Relaxed surfaces of ZnOTi3 (Pm-3m)

Miller indices refer to the conventional cell with roughly a = 4.1 Å. A slab's termination, or an adsorbate's site, needn't be the most stable one. Unless it was free, the lattice is the bulk crystal's, which may come from another functional.

A (100) slab (4 O, 12 Ti and 4 Zn atoms, net moment 0.3 μB), relaxed in r2SCAN with the first 10 atoms held:
20
Lattice="4.1307 0 0 0 4.1307 0 0 0 28.7533" pbc="T T F"
Ti 2.065 0 11.441
Ti 0 2.065 11.441
O 2.065 2.065 11.352
Zn 0 0 13.399
Ti 2.065 2.065 13.363
Ti 2.065 0 15.443
Ti 0 2.065 15.443
O 2.065 2.065 15.354
Zn 0 0 17.401
Ti 2.065 2.065 17.365
O 2.065 2.065 7.214
Ti 2.065 0 7.61
Ti 0 2.065 7.61
Zn 0 0 9.424
Ti 2.065 2.065 9.354
O 2.065 2.065 19.368
Ti 2.065 0 19.459
Ti 0 2.065 19.459
Zn 0 0 21.229
Ti 2.065 2.065 21.44

A (100) slab (4 O, 12 Ti and 4 Zn atoms, net moment 0.4 μB), relaxed in r2SCAN with the first 10 atoms held:
20
Lattice="4.1307 0 0 0 4.1307 0 0 0 28.7861" pbc="T T F"
Zn 0 0 11.388
Ti 2.065 2.065 11.352
O 2.065 2.065 13.343
Ti 2.065 0 13.432
Ti 0 2.065 13.432
Zn 0 0 15.39
Ti 2.065 2.065 15.354
O 2.065 2.065 17.345
Ti 2.065 0 17.434
Ti 0 2.065 17.434
Ti 2.065 2.065 7.34
Zn 0 0 7.561
Ti 2.065 0 9.361
Ti 0 2.065 9.361
O 2.065 2.065 9.371
Zn 0 0 19.36
Ti 2.065 2.065 19.387
Ti 2.065 0 21.164
Ti 0 2.065 21.164
O 2.065 2.065 21.537

A (111) slab (10 O, 30 Ti and 10 Zn atoms), relaxed in r2SCAN with the first 20 atoms held:
50
Lattice="5.8417 0 0 0 9.909 0 0 0 25.3108" pbc="T T F"
O 0 3.089 10.883
O 2.921 8.043 10.883
Ti 1.46 2.3 12.115
Ti 4.381 2.3 12.115
Ti 0 4.713 12.069
Zn 2.921 4.743 12.09
Ti 1.46 7.255 12.115
Ti 4.381 7.255 12.115
Zn 0 9.697 12.09
Ti 2.921 9.668 12.069
O 2.921 1.367 13.242
O 0 6.321 13.242
Zn 0 3.021 14.449
Ti 2.921 2.991 14.428
Ti 0 7.946 14.428
Zn 2.921 7.975 14.449
Ti 1.46 0.578 14.475
Ti 4.381 0.578 14.475
Ti 1.46 5.533 14.475
Ti 4.381 5.533 14.475
Ti 2.921 3.442 7.026
Ti 0 8.397 7.026
Zn 0 3.456 7.178
Zn 2.921 8.411 7.178
Ti 1.444 1.141 7.579
Ti 4.397 1.141 7.579
Ti 1.476 6.096 7.579
Ti 4.365 6.096 7.579
O 2.921 4.844 8.472
O 0 9.799 8.472
Ti 1.463 3.772 9.542
Ti 4.379 3.772 9.542
Ti 1.458 8.726 9.542
Ti 4.383 8.726 9.542
Ti 0 1.326 9.905
Zn 2.921 1.404 9.859
Ti 2.921 6.281 9.905
Zn 0 6.358 9.859
O 2.921 4.609 15.648
O 0 9.564 15.648
Zn 2.921 1.286 16.669
Zn 0 6.241 16.669
Ti 1.49 3.686 16.844
Ti 4.352 3.686 16.844
Ti 1.431 8.641 16.844
Ti 4.41 8.641 16.844
Ti 0 1.15 16.979
Ti 2.921 6.104 16.979
O 0 2.914 17.778
O 2.921 7.869 17.778

A (110) slab (8 O, 24 Ti and 8 Zn atoms, net moment 2.3 μB), relaxed in r2SCAN:
40
Lattice="5.8417 0 0 0 8.0039 0 0 0 26.3833" pbc="T T F"
Ti 1.783 1.288 7.775
Ti 1.781 5.29 7.78
O 0 1.289 8.71
O 5.836 5.291 8.726
Ti 0.005 3.288 8.878
Ti 0.005 7.294 8.878
Zn 2.849 3.289 9.075
Zn 2.849 7.292 9.075
Ti 4.343 1.288 10.125
Ti 4.327 5.29 10.132
Ti 1.389 1.289 10.405
Ti 1.387 5.291 10.405
O 3.013 1.289 11.72
Zn 0.066 3.288 11.708
O 3.001 5.291 11.727
Zn 0.065 7.294 11.708
Ti 3.034 3.287 11.83
Ti 3.034 7.295 11.829
Ti 4.595 1.288 13.082
Ti 4.59 5.29 13.074
Ti 1.675 1.288 13.302
Ti 1.669 5.29 13.31
Ti 0.114 3.287 14.554
Ti 0.113 7.295 14.554
O 0.093 1.289 14.664
Zn 2.986 3.288 14.675
O 0.08 5.291 14.657
Zn 2.986 7.294 14.675
Ti 4.31 1.289 15.979
Ti 4.308 5.291 15.978
Ti 1.422 1.288 16.258
Ti 1.406 5.29 16.251
Zn 5.769 3.289 17.308
Zn 5.769 7.292 17.308
Ti 2.926 3.288 17.505
Ti 2.926 7.294 17.506
O 2.921 1.289 17.673
O 2.916 5.291 17.657
Ti 4.704 1.288 18.609
Ti 4.702 5.29 18.604

A (211) slab (14 O, 42 Ti and 14 Zn atoms), relaxed in r2SCAN with the first 24 atoms held:
70
Lattice="9.0069 0 0 -1.8944 9.0401 0 0 0 26.4211" pbc="T T F"
Ti 6.133 0.341 11.528
Ti 0.682 4.861 11.528
Ti 7.981 2.616 11.561
Ti 2.53 7.136 11.561
Ti 3.478 0.729 12.4
O 7.902 0.712 12.362
Zn 5.218 2.981 12.382
O 2.451 5.232 12.362
Ti 7.034 5.249 12.4
Zn -0.233 7.501 12.382
Ti 0.682 1.087 13.205
Ti 2.53 3.361 13.238
Ti 4.238 5.607 13.205
Ti 6.087 7.881 13.238
O 2.451 1.457 14.039
O 6.007 5.977 14.039
Ti 7.034 1.474 14.077
Zn -0.233 3.726 14.059
Ti 1.583 5.994 14.077
Zn 3.323 8.246 14.059
Ti 4.238 1.832 14.882
Ti 6.087 4.107 14.916
Ti -1.212 6.352 14.882
Ti 0.636 8.627 14.916
Zn 3.238 0.9 7.597
Ti 5.341 2.858 7.575
Zn 6.794 5.42 7.597
Ti -0.11 7.378 7.575
Ti 0.635 1.207 8.288
Ti 2.351 3.452 8.275
Ti 4.191 5.728 8.288
Ti 5.907 7.972 8.275
Ti -0.252 3.806 8.903
Ti 3.305 8.326 8.903
O 4.246 3.784 9.009
O -1.205 8.304 9.009
Zn 7.044 1.485 9.137
Zn 1.594 6.005 9.137
Ti 4.332 1.887 9.874
Ti 6.086 4.085 9.857
Ti -1.119 6.408 9.874
Ti 0.636 8.605 9.857
Zn 1.606 2.243 10.701
O 7.891 4.49 10.675
Zn 5.162 6.763 10.701
O 2.441 9.01 10.675
Ti 3.435 4.462 10.756
Ti 6.991 8.982 10.756
Ti 1.454 2.27 15.63
Ti 5.01 6.79 15.63
Zn 3.351 4.444 15.668
Zn 6.907 8.964 15.668
O 6.067 2.165 15.771
O 0.617 6.685 15.771
Ti 6.113 0.211 16.6
Ti 7.908 2.53 16.634
Ti 0.662 4.731 16.6
Ti 2.457 7.05 16.634
Zn 3.412 0.663 17.229
Zn 6.969 5.183 17.229
Ti 5.326 2.768 17.532
O 0.666 2.885 17.539
Ti -0.125 7.289 17.532
O 4.223 7.405 17.539
Ti 0.881 0.877 17.937
Ti 2.632 3.108 17.948
Ti 4.437 5.397 17.937
Ti 6.189 7.628 17.948
O 4.215 3.721 18.849
O -1.236 8.241 18.849
